Relaxed structures from a DFT study of the gas-phase protolysis SiCl(CH3)3 + HCOOH → Si(CH3)3(OCHO) + HCl

They can include metastable forms and fragments. Learned potentials proposed many of the starting structures.

A free molecule (4 C, 10 H, 2 O and 1 Si atoms, singlet), relaxed in ωB97X-D3(BJ):
17
pbc="F F F"
C -1.164 0.748 -1.181
H -1.973 1.131 -0.542
H -0.758 1.587 -1.769
H -1.592 0.018 -1.886
Si 0.183 -0.021 -0.157
C 0.852 1.145 1.126
H 1.601 0.647 1.762
H 1.342 2.003 0.638
H 0.046 1.525 1.77
C 1.54 -0.711 -1.225
H 1.144 -1.443 -1.946
H 2.308 -1.213 -0.615
H 2.031 0.095 -1.793
O -0.43 -1.422 0.62
C -1.434 -1.363 1.49
H -1.686 -2.369 1.885
O -2.011 -0.358 1.823
